Relaxed surfaces of Mg25Te26Cs2 (P-4m2)

Miller indices refer to the conventional cell with roughly a = 4.6 Å, c = 85.3 Å. A slab's termination, or an adsorbate's site, needn't be the most stable one. Unless it was free, the lattice is the bulk crystal's, which may come from another functional.

A (001) slab (2 Cs, 25 Mg and 26 Te atoms), relaxed in r2SCAN+rVV10:
53
Lattice="4.5931 0 0 0 4.5931 0 0 0 99.2417" pbc="T T F"
Cs 0 2.297 8.239
Te 2.297 0 9.874
Mg 0 0 11.532
Te 0 2.297 13.108
Mg 2.297 2.297 14.693
Te 2.297 0 16.282
Mg 0 0 17.869
Te 0 2.297 19.456
Mg 2.297 2.297 21.043
Te 2.297 0 22.63
Mg 0 0 24.217
Te 0 2.297 25.805
Mg 2.297 2.297 27.392
Te 2.297 0 28.979
Mg 0 0 30.566
Te 0 2.297 32.154
Mg 2.297 2.297 33.741
Te 2.297 0 35.329
Mg 0 0 36.917
Te 0 2.297 38.505
Mg 2.297 2.297 40.093
Te 2.297 0 41.68
Mg 0 0 43.268
Te 0 2.297 44.857
Mg 2.297 2.297 46.445
Te 2.297 0 48.033
Mg 0 0 49.621
Te 0 2.297 51.209
Mg 2.297 2.297 52.797
Te 2.297 0 54.385
Mg 0 0 55.973
Te 0 2.297 57.561
Mg 2.297 2.297 59.149
Te 2.297 0 60.737
Mg 0 0 62.325
Te 0 2.297 63.913
Mg 2.297 2.297 65.5
Te 2.297 0 67.088
Mg 0 0 68.675
Te 0 2.297 70.263
Mg 2.297 2.297 71.85
Te 2.297 0 73.437
Mg 0 0 75.024
Te 0 2.297 76.611
Mg 2.297 2.297 78.199
Te 2.297 0 79.786
Mg 0 0 81.373
Te 0 2.297 82.96
Mg 2.297 2.297 84.549
Te 2.297 0 86.134
Mg 0 0 87.71
Te 0 2.297 89.368
Cs 2.297 0 91.003

A (101) slab (6 Cs, 75 Mg and 78 Te atoms), relaxed in r2SCAN+rVV10 with the first 62 atoms held:
159
Lattice="4.5931 0 0 0 85.4719 0 0 0 30.1524" pbc="T T F"
Te 0 83.514 12.448
Cs 2.297 43.607 12.6
Mg 2.297 2.805 12.704
Te 0 4.393 12.789
Mg 0 46.887 12.776
Te 2.297 48.461 12.861
Mg 2.297 9.157 13.046
Te 0 10.745 13.131
Mg 0 53.222 13.117
Te 2.297 54.809 13.203
Mg 2.297 15.508 13.388
Te 0 17.096 13.473
Mg 0 59.573 13.459
Te 2.297 61.16 13.545
Mg 2.297 21.86 13.729
Te 0 23.448 13.815
Mg 0 65.924 13.801
Te 2.297 67.512 13.886
Mg 2.297 28.211 14.071
Mg 0 72.275 14.143
Te 0 29.799 14.157
Te 2.297 73.863 14.228
Mg 2.297 34.562 14.413
Te 0 36.147 14.498
Mg 0 78.627 14.485
Te 2.297 80.215 14.57
Cs 0 41.001 14.76
Mg 0 84.978 14.826
Te 2.297 1.094 14.912
Te 0 45.109 14.981
Mg 0 5.858 15.168
Mg 2.297 49.922 15.24
Te 2.297 7.446 15.254
Te 0 51.51 15.325
Mg 0 12.209 15.51
Te 2.297 13.797 15.595
Mg 2.297 56.274 15.581
Te 0 57.861 15.667
Mg 0 18.561 15.852
Te 2.297 20.148 15.937
Mg 2.297 62.625 15.923
Te 0 64.213 16.009
Mg 0 24.912 16.194
Te 2.297 26.5 16.279
Mg 2.297 68.976 16.265
Te 0 70.564 16.351
Mg 0 31.263 16.535
Te 2.297 32.851 16.621
Mg 2.297 75.328 16.607
Te 0 76.916 16.692
Mg 0 37.597 16.876
Mg 2.297 81.679 16.949
Te 2.297 39.252 16.965
Te 0 83.267 17.034
Cs 2.297 43.36 17.186
Mg 2.297 2.559 17.29
Te 0 4.147 17.376
Mg 0 46.64 17.363
Te 2.297 48.214 17.448
Mg 2.297 8.91 17.632
Te 0 10.498 17.718
Mg 0 52.975 17.704
Te 2.297 48.798 8.176
Te 0 11.322 8.355
Te 2.297 55.184 8.469
Te 0 17.51 8.734
Te 2.297 61.531 8.815
Mg 0 47.459 8.918
Mg 2.297 10.069 8.952
Te 0 23.837 9.08
Mg 0 53.844 9.075
Te 2.297 67.888 9.156
Mg 2.297 16.211 9.343
Te 0 30.19 9.433
Cs 0 40.872 9.444
Mg 0 60.205 9.42
Te 2.297 74.243 9.497
Mg 2.297 22.525 9.691
Te 0 36.612 9.724
Mg 0 66.567 9.763
Te 2.297 80.608 9.849
Mg 2.297 28.871 10.044
Mg 0 72.922 10.105
Te 2.297 1.585 10.213
Mg 2.297 35.291 10.381
Te 0 45.251 10.438
Te 2.297 7.767 10.494
Mg 0 79.283 10.456
Mg 2.297 50.104 10.575
Mg 0 0.23 10.808
Te 0 51.72 10.798
Mg 0 12.479 10.908
Mg 2.297 56.463 10.909
Te 2.297 14.032 11.025
Mg 0 6.417 11.079
Te 0 58.057 11.127
Mg 0 18.778 11.21
Mg 2.297 62.822 11.259
Te 2.297 20.357 11.379
Mg 0 25.118 11.54
Te 0 64.411 11.462
Mg 2.297 69.176 11.605
Te 2.297 26.702 11.725
Te 0 70.764 11.801
Mg 0 31.485 11.885
Mg 2.297 75.528 11.949
Te 2.297 33.097 12.028
Te 2.297 39.594 12.106
Te 0 77.118 12.14
Mg 0 37.893 12.238
Mg 2.297 81.898 12.299
Te 2.297 54.546 17.773
Te 0 16.795 17.998
Mg 2.297 15.189 18.07
Mg 0 59.285 18.101
Te 2.297 60.878 18.095
Mg 2.297 21.555 18.393
Te 0 23.153 18.354
Te 2.297 67.225 18.432
Mg 0 65.628 18.452
Mg 2.297 27.921 18.731
Te 0 29.511 18.701
Mg 0 71.979 18.797
Te 2.297 73.575 18.771
Te 0 35.808 19.027
Mg 2.297 50.43 19.001
Mg 2.297 34.26 19.081
Mg 0 78.334 19.141
Te 2.297 79.924 19.107
Te 2.297 0.817 19.448
Te 0 44.909 19.527
Mg 0 84.719 19.492
Mg 0 12.403 19.677
Mg 2.297 56.525 19.68
Mg 0 5.839 19.797
Te 2.297 7.363 19.834
Mg 0 18.742 19.936
Cs 0 40.8 20.03
Mg 2.297 62.847 20.01
Te 0 51.434 20.057
Mg 0 25.119 20.276
Te 2.297 13.692 20.376
Te 0 57.761 20.423
Mg 2.297 69.19 20.351
Mg 0 31.482 20.627
Te 2.297 19.996 20.674
Mg 2.297 75.542 20.691
Te 0 64.09 20.755
Te 2.297 26.362 21.018
Mg 2.297 81.903 21.024
Te 0 70.435 21.094
Cs 2.297 47.028 21.224
Mg 2.297 2.925 21.267
Te 2.297 32.705 21.386
Mg 0 37.271 21.397
Te 0 76.784 21.434
Te 0 83.133 21.764
Te 0 4.111 22.006
Te 2.297 38.52 22.077

A (101) slab (6 Cs, 75 Mg and 78 Te atoms), relaxed in r2SCAN+rVV10 with the first 61 atoms held:
159
Lattice="4.5931 0 0 0 85.4719 0 0 0 30.0353" pbc="T T F"
Mg 2.297 81.926 12.435
Te 2.297 39.499 12.451
Te 0 83.514 12.52
Cs 2.297 43.607 12.672
Mg 2.297 2.805 12.776
Mg 0 46.887 12.849
Te 0 4.393 12.862
Te 2.297 48.461 12.934
Mg 2.297 9.157 13.118
Te 0 10.745 13.204
Mg 0 53.222 13.19
Te 2.297 54.809 13.275
Mg 2.297 15.508 13.46
Te 0 17.096 13.546
Mg 0 59.573 13.532
Te 2.297 61.16 13.617
Mg 2.297 21.86 13.802
Te 0 23.448 13.887
Mg 0 65.924 13.873
Te 2.297 67.512 13.959
Mg 2.297 28.211 14.144
Te 0 29.799 14.229
Mg 0 72.275 14.215
Te 2.297 73.863 14.301
Mg 2.297 34.562 14.485
Te 0 36.147 14.571
Mg 0 78.627 14.557
Te 2.297 80.215 14.642
Cs 0 41.001 14.832
Mg 0 84.978 14.899
Te 2.297 1.094 14.984
Te 0 45.109 15.053
Mg 0 5.858 15.241
Te 2.297 7.446 15.326
Mg 2.297 49.922 15.312
Te 0 51.51 15.398
Mg 0 12.209 15.582
Te 2.297 13.797 15.668
Mg 2.297 56.274 15.654
Te 0 57.861 15.739
Mg 0 18.561 15.924
Te 2.297 20.148 16.01
Mg 2.297 62.625 15.996
Te 0 64.213 16.081
Mg 0 24.912 16.266
Mg 2.297 68.976 16.338
Te 2.297 26.5 16.351
Te 0 70.564 16.423
Mg 0 31.263 16.608
Te 2.297 32.851 16.693
Mg 2.297 75.328 16.679
Te 0 76.916 16.765
Mg 0 37.597 16.949
Te 2.297 39.252 17.038
Mg 2.297 81.679 17.021
Te 0 83.267 17.107
Cs 2.297 43.36 17.259
Mg 2.297 2.559 17.363
Te 0 4.147 17.448
Mg 0 46.64 17.435
Te 2.297 48.214 17.52
Te 0 4.971 8.086
Te 2.297 48.791 8.251
Te 0 11.159 8.464
Te 2.297 55.184 8.541
Mg 2.297 3.717 8.681
Te 0 17.485 8.812
Te 2.297 61.531 8.887
Mg 0 47.452 8.991
Mg 2.297 9.86 9.073
Mg 0 53.844 9.148
Te 0 23.829 9.155
Te 2.297 67.889 9.228
Mg 2.297 16.172 9.422
Te 0 30.191 9.508
Mg 0 60.205 9.493
Te 2.297 74.248 9.572
Cs 0 40.759 9.682
Mg 2.297 22.513 9.765
Te 0 36.651 9.815
Mg 0 66.566 9.835
Te 2.297 80.685 9.955
Mg 2.297 28.869 10.118
Te 2.297 1.416 10.224
Mg 0 72.922 10.18
Mg 2.297 35.321 10.472
Te 0 45.247 10.516
Mg 0 6.128 10.638
Mg 2.297 50.103 10.646
Mg 0 79.329 10.553
Mg 0 0.066 10.81
Te 2.297 7.681 10.756
Mg 0 12.426 10.94
Te 0 51.72 10.869
Mg 2.297 56.463 10.982
Te 2.297 14.005 11.11
Te 0 58.057 11.2
Mg 0 18.767 11.27
Mg 2.297 62.821 11.331
Te 2.297 20.351 11.457
Te 0 64.411 11.534
Mg 0 25.115 11.609
Mg 2.297 69.174 11.678
Te 2.297 26.701 11.798
Te 0 70.765 11.872
Mg 0 31.488 11.957
Mg 2.297 75.531 12.025
Te 2.297 33.109 12.091
Te 0 77.139 12.191
Mg 0 37.851 12.369
Te 0 10.443 17.729
Mg 2.297 8.837 17.801
Mg 0 52.993 17.783
Te 2.297 54.56 17.854
Mg 2.297 15.202 18.123
Te 0 16.802 18.086
Mg 0 59.287 18.173
Te 2.297 60.879 18.167
Te 0 23.157 18.429
Mg 2.297 21.562 18.46
Mg 0 65.629 18.525
Te 2.297 67.224 18.503
Mg 2.297 27.921 18.803
Te 0 29.511 18.773
Te 2.297 73.573 18.839
Mg 0 71.983 18.871
Te 0 35.805 19.098
Mg 2.297 50.436 19.066
Mg 2.297 34.26 19.154
Mg 0 78.367 19.223
Te 2.297 79.938 19.179
Mg 0 6.05 19.409
Mg 0 84.96 19.528
Te 2.297 1.012 19.565
Te 0 44.913 19.598
Mg 0 12.389 19.667
Mg 2.297 56.538 19.762
Mg 0 18.765 20.009
Te 2.297 7.34 20.107
Cs 0 40.789 20.102
Te 0 51.439 20.126
Mg 2.297 62.847 20.083
Te 2.297 13.645 20.405
Mg 0 25.124 20.35
Mg 2.297 69.192 20.422
Te 0 57.774 20.502
Mg 0 31.482 20.699
Te 2.297 20.012 20.751
Te 0 64.089 20.827
Mg 2.297 75.552 20.755
Mg 2.297 82.045 20.999
Te 2.297 26.365 21.094
Te 0 70.434 21.165
Cs 2.297 47.029 21.296
Te 2.297 32.702 21.458
Mg 0 37.262 21.473
Te 0 76.782 21.496
Te 0 83.232 21.737
Te 2.297 38.508 22.156

A (102) slab (6 Cs, 75 Mg and 78 Te atoms), relaxed in r2SCAN+rVV10 with the first 58 atoms held:
159
Lattice="4.5931 0 0 0 85.8413 0 0 0 29.8647" pbc="T T F"
Te 2.297 0.598 12.442
Cs 2.297 43.174 12.405
Te 0 22.978 12.541
Mg 0 46.44 12.757
Te 2.297 48.006 12.925
Mg 2.297 68.802 12.854
Mg 0 5.341 12.953
Te 0 70.383 13.024
Te 2.297 6.922 13.123
Mg 2.297 27.721 13.052
Te 0 29.302 13.222
Mg 0 52.747 13.436
Mg 2.297 75.126 13.535
Mg 0 11.665 13.633
Te 2.297 54.328 13.606
Mg 2.297 34.045 13.732
Te 0 76.707 13.705
Te 2.297 13.246 13.804
Te 0 35.623 13.902
Mg 0 59.07 14.116
Mg 2.297 81.45 14.215
Mg 0 17.989 14.314
Te 2.297 60.651 14.286
Cs 0 40.456 14.422
Te 0 83.031 14.385
Te 2.297 19.57 14.484
Mg 0 65.395 14.797
Mg 2.297 1.933 14.896
Te 0 44.546 14.863
Mg 0 24.313 14.995
Te 2.297 66.976 14.967
Te 0 3.514 15.066
Te 2.297 25.894 15.165
Mg 2.297 49.339 15.379
Te 0 50.92 15.549
Mg 0 71.719 15.478
Mg 2.297 8.257 15.577
Te 2.297 73.3 15.648
Te 0 9.838 15.747
Mg 0 30.637 15.675
Te 2.297 32.218 15.846
Mg 2.297 55.663 16.059
Te 0 57.244 16.229
Mg 0 78.043 16.158
Mg 2.297 14.581 16.257
Te 2.297 79.624 16.328
Te 0 16.162 16.427
Mg 0 36.944 16.354
Te 2.297 38.592 16.532
Mg 2.297 61.987 16.74
Mg 0 84.367 16.839
Mg 2.297 20.905 16.938
Te 0 63.568 16.91
Te 2.297 0.106 17.009
Cs 2.297 42.682 16.972
Te 0 22.486 17.108
Mg 0 45.948 17.323
Mg 2.297 68.311 17.421
Te 2.297 48.582 8.266
Te 0 71.14 8.306
Te 2.297 7.757 8.382
Te 0 30.145 8.493
Mg 0 6.482 8.926
Mg 0 47.209 8.934
Te 2.297 54.956 8.893
Mg 2.297 69.86 8.858
Mg 2.297 28.87 9.042
Te 0 77.374 8.993
Te 2.297 13.914 9.09
Te 0 36.367 9.15
Cs 0 40.812 9.178
Mg 0 53.585 9.432
Te 2.297 61.263 9.533
Mg 2.297 76.041 9.537
Mg 0 12.583 9.633
Mg 2.297 35.04 9.743
Te 0 83.702 9.674
Te 2.297 20.24 9.773
Mg 0 59.882 10.076
Mg 2.297 82.331 10.215
Te 0 4.093 10.328
Mg 0 18.871 10.316
Te 0 44.913 10.323
Te 2.297 67.476 10.273
Te 2.297 26.472 10.425
Mg 2.297 49.77 10.731
Mg 0 66.088 10.809
Mg 2.297 2.727 10.868
Mg 0 72.223 10.891
Mg 2.297 8.772 10.999
Mg 0 25.112 10.974
Te 0 51.37 11.033
Mg 0 31.175 11.107
Te 2.297 73.772 11.091
Te 0 10.317 11.192
Te 2.297 32.742 11.259
Mg 2.297 56.091 11.407
Mg 0 78.501 11.537
Mg 2.297 15.041 11.635
Mg 0 37.507 11.737
Te 2.297 39.21 11.682
Te 0 57.683 11.692
Te 2.297 80.084 11.773
Te 0 16.621 11.872
Mg 2.297 62.329 12.077
Mg 0 84.791 12.22
Mg 2.297 21.331 12.319
Te 0 63.944 12.375
Te 2.297 47.581 17.515
Te 0 69.892 17.49
Te 2.297 6.364 17.574
Mg 0 4.734 17.666
Te 0 28.747 17.677
Mg 2.297 27.122 17.768
Mg 0 52.284 18.013
Te 2.297 53.831 18.153
Mg 2.297 74.56 18.196
Te 0 76.159 18.204
Mg 0 11.094 18.3
Te 2.297 12.694 18.302
Mg 2.297 33.464 18.406
Te 0 35.024 18.388
Mg 0 58.578 18.75
Te 2.297 60.137 18.806
Mg 2.297 80.922 18.871
Te 0 82.487 18.879
Mg 0 17.461 18.97
Te 2.297 19.025 18.977
Mg 2.297 49.708 19.186
Te 0 44.115 19.384
Mg 0 65.14 19.411
Te 2.297 66.661 19.544
Mg 2.297 1.581 19.57
Mg 0 71.655 19.593
Mg 2.297 8.154 19.655
Mg 0 23.962 19.67
Cs 0 39.975 19.69
Te 0 3.099 19.774
Mg 0 30.54 19.762
Te 2.297 25.475 19.87
Mg 2.297 55.72 20.166
Mg 0 78.017 20.24
Mg 2.297 14.555 20.336
Te 0 50.638 20.297
Te 2.297 72.885 20.381
Te 0 9.385 20.455
Te 2.297 31.753 20.574
Mg 2.297 62.161 20.727
Mg 0 36.36 20.834
Mg 0 84.437 20.862
Mg 2.297 20.977 20.96
Te 0 56.895 20.966
Te 2.297 79.21 21.044
Te 0 15.746 21.141
Cs 2.297 46.162 21.181
Te 0 63.298 21.532
Te 2.297 37.58 21.569
Te 2.297 85.569 21.672
Te 0 22.106 21.772
